Relaxed structures: Pm-3m ZrIr3(110) on P21/m In6S7(100)

3 cells of ZrIr3(110) on 1 of In6S7(100), with [001] along [010]; the film is strained by +2.9% and −1.5% in the plane and +0.1% along its normal. The learned potential PET-MAD placed the film on the substrate, for up to three pairs of terminations. DFT then relaxed up to 6 Å on each side of the interface, with the rest of the substrate held and the rest of the film rigid, and the same atoms of each slab alone.

The interface (36 In, 45 Ir, 42 S and 15 Zr atoms), relaxed in r2SCAN+rVV10:
138
Lattice="3.8858 0 0 0 17.2124 0 0 0 53.76" pbc="T T F"
S 2.257 5.088 6.852
In 2.748 1.835 7.363
S 2.956 14.369 7.469
In 0.33 5.202 8.324
In 2.922 12.339 8.726
S 2.922 9.79 8.865
S 1.029 0.164 9.231
In 2.953 15.68 9.567
S 3.18 3.328 9.841
S 0.859 6.584 10.329
S 0.981 12.489 10.304
In 0.978 9.935 10.534
In 0.981 1.917 11.187
In 2.839 5.446 11.669
In 2.917 14.372 12.043
S 2.914 0.894 12.469
S 0.971 4.009 12.937
S 2.914 11.964 12.9
In 0.971 8.779 13.059
S 2.914 7.221 13.589
S 0.971 14.934 13.621
In 2.914 2.609 14.347
In 0.971 12.507 14.599
S 0.971 9.977 15.385
S 0.971 1.334 15.566
In 2.914 16.22 15.616
S 2.914 4.317 16.218
In 0.971 6.644 16.168
S 2.914 12.887 16.399
In 2.914 10.357 17.185
In 0.971 3.042 17.438
S 2.914 7.931 18.163
S 0.971 15.643 18.195
In 2.914 14.085 18.725
S 2.914 1.643 18.847
S 0.971 10.9 18.884
S 0.971 4.757 19.315
In 0.971 8.52 19.761
In 0.971 0.131 20.155
In 2.914 3.636 20.563
In 2.914 12.46 20.956
S 2.914 16.223 21.402
S 2.914 10.08 21.833
S 0.971 2.125 21.87
In 0.971 6.895 21.992
S 2.914 5.337 22.522
S 0.971 13.05 22.554
In 2.914 0.725 23.28
In 0.971 10.623 23.532
S 0.971 8.093 24.318
In 2.914 14.336 24.549
S 0.971 16.663 24.499
In 0.971 4.76 25.101
S 2.914 2.433 25.151
S 2.914 11.003 25.332
In 2.914 8.473 26.119
In 0.971 1.159 26.371
S 2.914 6.047 27.097
S 0.971 13.759 27.129
In 2.914 12.201 27.658
S 0.971 9.016 27.817
S 2.914 16.972 27.781
S 0.978 2.909 28.285
In 0.987 6.677 28.764
In 1.004 15.432 28.991
In 2.925 1.78 29.519
In 2.776 10.446 29.811
S 2.951 14.386 30.284
S 2.852 8.034 30.722
S 0.991 0.356 30.786
In 0.968 4.936 30.968
S 0.829 11.103 31.265
S 2.915 3.364 31.749
In 2.994 15.945 32.235
In 0.955 8.829 32.52
In 1.001 1.419 33.133
S 0.989 6.111 33.259
S 2.303 12.951 33.283
Ir 2.945 0.009 34.545
Ir 2.936 2.986 34.488
Ir 2.935 5.677 34.537
Ir 2.921 8.825 34.56
Ir 2.914 11.34 34.627
Ir 2.909 14.604 34.624
Ir 0.994 4.374 35.883
Zr 0.992 7.238 35.861
Ir 0.998 10.101 35.916
Zr 1 12.984 35.909
Ir 0.998 15.847 35.901
Zr 0.998 1.518 35.98
Ir 2.947 0.069 37.318
Ir 2.94 2.93 37.266
Ir 2.938 5.813 37.265
Ir 2.945 8.651 37.313
Ir 2.933 11.547 37.304
Ir 2.937 14.396 37.321
Ir 0.996 1.505 38.697
Zr 0.995 4.375 38.664
Ir 0.993 7.23 38.662
Zr 0.995 10.099 38.699
Ir 0.988 12.975 38.674
Zr 0.996 15.851 38.694
Ir 2.938 0.068 40.067
Ir 2.937 2.934 40.071
Ir 2.938 5.806 40.067
Ir 2.937 8.672 40.071
Ir 2.938 11.543 40.067
Ir 2.937 14.409 40.071
Zr 0.995 1.5 41.465
Ir 0.995 4.37 41.465
Zr 0.995 7.238 41.465
Ir 0.995 10.107 41.465
Zr 0.995 12.975 41.465
Ir 0.995 15.845 41.465
Ir 2.937 0.077 42.86
Ir 2.938 2.923 42.858
Ir 2.937 5.814 42.86
Ir 2.938 8.66 42.858
Ir 2.937 11.552 42.86
Ir 2.938 14.398 42.858
Zr 0.995 4.37 44.223
Zr 0.995 10.107 44.223
Zr 0.995 15.845 44.223
Ir 0.995 1.499 44.286
Ir 0.995 7.236 44.286
Ir 0.995 12.974 44.286
Ir 2.937 0.074 45.696
Ir 2.938 2.921 45.699
Ir 2.937 5.812 45.696
Ir 2.938 8.658 45.699
Ir 2.937 11.549 45.696
Ir 2.938 14.396 45.699
Zr 0.997 1.5 46.945
Ir 0.995 4.363 46.878
Zr 0.997 7.237 46.945
Ir 0.995 10.101 46.878
Zr 0.997 12.975 46.945
Ir 0.995 15.838 46.878

The strained slab of Pm-3m ZrIr3(110) alone (45 Ir and 15 Zr atoms), relaxed in r2SCAN+rVV10:
60
Lattice="3.8858 0 0 0 17.2124 0 0 0 25.6" pbc="T T F"
Ir 2.905 0.195 6.645
Ir 2.905 3.12 6.646
Ir 2.905 5.933 6.645
Ir 2.905 8.857 6.646
Ir 2.905 11.67 6.645
Ir 2.905 14.595 6.646
Zr 0.962 1.657 7.868
Ir 0.962 4.526 7.892
Zr 0.962 7.395 7.868
Ir 0.962 10.263 7.892
Zr 0.962 13.132 7.868
Ir 0.962 16.001 7.892
Ir 2.905 0.229 9.294
Ir 2.905 3.086 9.294
Ir 2.905 5.966 9.294
Ir 2.905 8.823 9.294
Ir 2.905 11.704 9.294
Ir 2.905 14.561 9.294
Ir 0.962 1.657 10.678
Zr 0.962 4.526 10.694
Ir 0.962 7.395 10.678
Zr 0.962 10.263 10.694
Ir 0.962 13.132 10.678
Zr 0.962 16 10.694
Ir 2.905 0.224 12.069
Ir 2.904 3.09 12.072
Ir 2.905 5.961 12.069
Ir 2.904 8.827 12.072
Ir 2.905 11.699 12.069
Ir 2.904 14.565 12.072
Zr 0.962 1.656 13.467
Ir 0.962 4.526 13.466
Zr 0.962 7.394 13.467
Ir 0.962 10.263 13.466
Zr 0.962 13.131 13.467
Ir 0.962 16 13.466
Ir 2.905 0.233 14.861
Ir 2.905 3.079 14.86
Ir 2.905 5.97 14.861
Ir 2.905 8.816 14.86
Ir 2.905 11.708 14.861
Ir 2.905 14.553 14.86
Zr 0.962 4.525 16.225
Zr 0.962 10.263 16.225
Zr 0.962 16 16.225
Ir 0.963 1.655 16.288
Ir 0.963 7.392 16.288
Ir 0.963 13.13 16.288
Ir 2.905 0.23 17.697
Ir 2.906 3.076 17.7
Ir 2.905 5.968 17.697
Ir 2.906 8.814 17.7
Ir 2.905 11.705 17.697
Ir 2.906 14.551 17.7
Zr 0.964 1.655 18.946
Ir 0.963 4.519 18.88
Zr 0.964 7.393 18.946
Ir 0.963 10.257 18.88
Zr 0.964 13.13 18.946
Ir 0.963 15.994 18.88

The interface (36 In, 45 Ir, 42 S and 15 Zr atoms), relaxed in r2SCAN+rVV10:
138
Lattice="3.8858 0 0 0 17.2124 0 0 0 53.76" pbc="T T F"
S 0.864 11.903 6.839
S 2.322 5.773 7.098
In 0.778 9.01 7.148
In 2.818 12.104 8.421
In 0.373 5.335 8.49
S 1.019 0.325 9.408
S 2.854 9.769 9.508
S 3.065 3.527 10.03
S 0.969 12.912 10.207
In 2.962 16.423 10.512
S 0.85 6.712 10.568
In 0.907 10.511 11.063
In 0.986 2.16 11.279
In 2.806 5.522 11.742
In 2.893 14.264 12.148
S 2.914 0.894 12.623
S 0.971 4.009 13.091
S 2.914 11.964 13.054
In 0.971 8.779 13.213
S 2.914 7.221 13.743
S 0.971 14.934 13.775
In 2.914 2.609 14.501
In 0.971 12.507 14.753
S 0.971 9.977 15.539
S 0.971 1.334 15.72
In 2.914 16.22 15.77
In 0.971 6.644 16.322
S 2.914 4.317 16.372
S 2.914 12.887 16.553
In 2.914 10.357 17.34
In 0.971 3.042 17.592
S 2.914 7.931 18.318
S 0.971 15.643 18.35
In 2.914 14.085 18.879
S 2.914 1.643 19.002
S 0.971 10.9 19.038
S 0.971 4.757 19.469
In 0.971 8.52 19.916
In 0.971 0.131 20.309
In 2.914 3.636 20.717
In 2.914 12.46 21.11
S 2.914 16.223 21.556
S 0.971 2.125 22.024
S 2.914 10.08 21.987
In 0.971 6.895 22.147
S 2.914 5.337 22.676
S 0.971 13.05 22.708
In 2.914 0.725 23.434
In 0.971 10.623 23.686
S 0.971 8.093 24.473
In 2.914 14.336 24.703
S 0.971 16.663 24.653
S 2.914 2.433 25.306
In 0.971 4.76 25.256
S 2.914 11.003 25.486
In 2.914 8.473 26.273
In 0.971 1.159 26.525
S 2.914 6.047 27.251
S 0.971 13.759 27.283
In 2.914 12.201 27.812
S 2.914 16.972 27.935
S 0.971 9.016 27.971
S 1.031 3.008 28.363
In 0.98 6.634 28.839
In 0.767 15.413 29.347
In 3.015 1.791 29.58
In 2.581 10.547 29.974
S 2.667 14.216 30.452
S 2.592 7.946 30.721
S 1.153 0.487 30.799
S 0.693 11.329 31.396
S 3.344 3.365 31.885
In 0.634 7.616 32.416
In 1.833 13.29 32.862
In 1.734 4.847 33.039
In 1.776 1.375 33.111
S 3.71 15.941 33.053
S 2.457 10.046 33.524
Ir 3.771 3.041 34.466
Ir 3.728 0.241 34.645
Ir 3.8 6.035 34.616
Ir 3.648 11.688 34.623
Ir 3.747 14.35 34.591
Ir 3.804 8.715 34.729
Ir 1.808 1.62 35.973
Zr 1.827 4.481 36.012
Ir 1.887 7.367 35.987
Ir 1.788 13.079 35.962
Zr 1.801 15.948 36.043
Zr 1.808 10.223 36.068
Ir 3.757 3.057 37.326
Ir 3.749 0.184 37.369
Ir 3.786 5.909 37.377
Ir 3.768 8.788 37.427
Ir 3.753 11.667 37.385
Ir 3.755 14.525 37.362
Zr 1.812 1.628 38.762
Ir 1.824 4.48 38.765
Zr 1.829 7.345 38.779
Ir 1.815 10.231 38.795
Zr 1.812 13.102 38.772
Ir 1.816 15.969 38.758
Ir 3.76 0.184 40.158
Ir 3.761 3.056 40.155
Ir 3.76 5.922 40.158
Ir 3.761 8.793 40.155
Ir 3.76 11.659 40.158
Ir 3.761 14.531 40.155
Ir 1.818 1.62 41.552
Zr 1.818 4.488 41.553
Ir 1.818 7.357 41.552
Zr 1.818 10.226 41.553
Ir 1.818 13.095 41.552
Zr 1.818 15.963 41.553
Ir 3.761 0.173 42.946
Ir 3.76 3.065 42.947
Ir 3.761 5.91 42.946
Ir 3.76 8.802 42.947
Ir 3.761 11.648 42.946
Ir 3.76 14.54 42.947
Zr 1.818 1.62 44.311
Zr 1.818 7.357 44.311
Zr 1.818 13.095 44.311
Ir 1.818 4.487 44.374
Ir 1.818 10.224 44.374
Ir 1.818 15.962 44.374
Ir 3.761 0.171 45.786
Ir 3.76 3.062 45.783
Ir 3.761 5.908 45.786
Ir 3.76 8.8 45.783
Ir 3.761 11.646 45.786
Ir 3.76 14.537 45.783
Ir 1.818 1.614 46.966
Zr 1.82 4.487 47.032
Ir 1.818 7.351 46.966
Zr 1.82 10.225 47.032
Ir 1.818 13.089 46.966
Zr 1.82 15.962 47.032

The interface (36 In, 45 Ir, 42 S and 15 Zr atoms), relaxed in r2SCAN+rVV10:
138
Lattice="3.8858 0 0 0 17.2124 0 0 0 53.76" pbc="T T F"
In 1.604 8.182 6.758
S 2.642 5.654 6.996
S 2.95 14.439 7.44
In 0.734 5.016 8.484
In 2.924 12.444 8.69
S 2.963 9.79 8.817
S 1.01 0.207 9.195
In 2.95 15.823 9.54
S 3.119 3.475 9.812
S 0.984 12.449 10.254
S 1.001 6.647 10.36
In 1.03 9.939 10.552
In 0.937 1.861 11.127
In 2.936 5.43 11.646
In 2.915 14.412 11.994
S 2.914 0.894 12.451
S 0.971 4.009 12.919
S 2.914 11.964 12.882
In 0.971 8.779 13.041
S 2.914 7.221 13.57
S 0.971 14.934 13.602
In 2.914 2.609 14.328
In 0.971 12.507 14.581
S 0.971 9.977 15.367
S 0.971 1.334 15.548
In 2.914 16.22 15.598
In 0.971 6.644 16.15
S 2.914 4.317 16.2
S 2.914 12.887 16.381
In 2.914 10.357 17.167
In 0.971 3.042 17.419
S 2.914 7.931 18.145
S 0.971 15.643 18.177
In 2.914 14.085 18.707
S 2.914 1.643 18.829
S 0.971 10.9 18.866
S 0.971 4.757 19.297
In 0.971 8.52 19.743
In 0.971 0.131 20.137
In 2.914 3.636 20.544
In 2.914 12.46 20.938
S 2.914 16.223 21.384
S 2.914 10.08 21.815
S 0.971 2.125 21.852
In 0.971 6.895 21.974
S 2.914 5.337 22.504
S 0.971 13.05 22.536
In 2.914 0.725 23.262
In 0.971 10.623 23.514
S 0.971 8.093 24.3
In 2.914 14.336 24.531
S 0.971 16.663 24.481
S 2.914 2.433 25.133
In 0.971 4.76 25.083
S 2.914 11.003 25.314
In 2.914 8.473 26.1
In 0.971 1.159 26.352
S 2.914 6.047 27.078
S 0.971 13.759 27.11
In 2.914 12.201 27.64
S 0.971 9.016 27.799
S 2.914 16.972 27.762
S 0.978 2.916 28.323
In 0.954 6.56 28.701
In 1.078 15.319 29.212
In 2.907 1.672 29.524
In 3.159 10.318 29.549
S 3.024 14.106 30.161
S 0.875 0.296 30.739
S 3.211 8.144 30.844
In 0.968 4.81 30.897
S 1.103 11.319 30.982
S 2.901 3.389 31.704
In 1.29 9.044 32.354
S 1.839 14.706 32.852
In 0.174 0.299 33.128
In 0.052 11.986 33.162
S 1.105 5.979 33.427
Ir 2.117 1.778 34.64
Ir 2.021 7.701 34.633
Ir 2.053 10.342 34.64
Ir 2.045 13.322 34.613
Ir 2.088 16.049 34.609
Ir 2.082 4.354 34.663
Ir 0.11 8.935 35.946
Zr 0.175 0.311 36.043
Ir 0.163 3.179 35.979
Zr 0.146 6.059 35.953
Ir 0.131 14.677 36.011
Zr 0.141 11.813 36.065
Ir 2.086 4.626 37.35
Ir 2.102 1.754 37.39
Ir 2.076 7.481 37.369
Ir 2.082 10.367 37.408
Ir 2.083 13.249 37.385
Ir 2.088 16.1 37.387
Ir 0.137 6.061 38.744
Ir 0.145 0.317 38.782
Zr 0.148 3.187 38.783
Zr 0.138 8.934 38.768
Ir 0.14 11.803 38.787
Zr 0.141 14.666 38.77
Ir 2.083 1.757 40.161
Ir 2.084 4.628 40.158
Ir 2.083 7.494 40.161
Ir 2.084 10.366 40.158
Ir 2.083 13.232 40.161
Ir 2.084 16.103 40.158
Zr 0.141 0.323 41.556
Ir 0.141 3.192 41.555
Zr 0.141 6.061 41.556
Ir 0.141 8.93 41.555
Zr 0.141 11.798 41.556
Ir 0.141 14.668 41.555
Ir 2.084 1.746 42.949
Ir 2.084 4.637 42.95
Ir 2.084 7.483 42.949
Ir 2.084 10.375 42.95
Ir 2.084 13.22 42.949
Ir 2.084 16.112 42.95
Zr 0.141 3.192 44.314
Zr 0.141 8.93 44.314
Zr 0.141 14.667 44.314
Ir 0.142 0.322 44.377
Ir 0.142 6.059 44.377
Ir 0.142 11.797 44.377
Ir 2.084 1.743 45.789
Ir 2.084 4.635 45.786
Ir 2.084 7.481 45.789
Ir 2.084 10.372 45.786
Ir 2.084 13.218 45.789
Ir 2.084 16.109 45.786
Zr 0.143 0.323 47.035
Ir 0.142 3.186 46.968
Zr 0.143 6.06 47.035
Ir 0.142 8.924 46.968
Zr 0.143 11.797 47.035
Ir 0.142 14.661 46.968
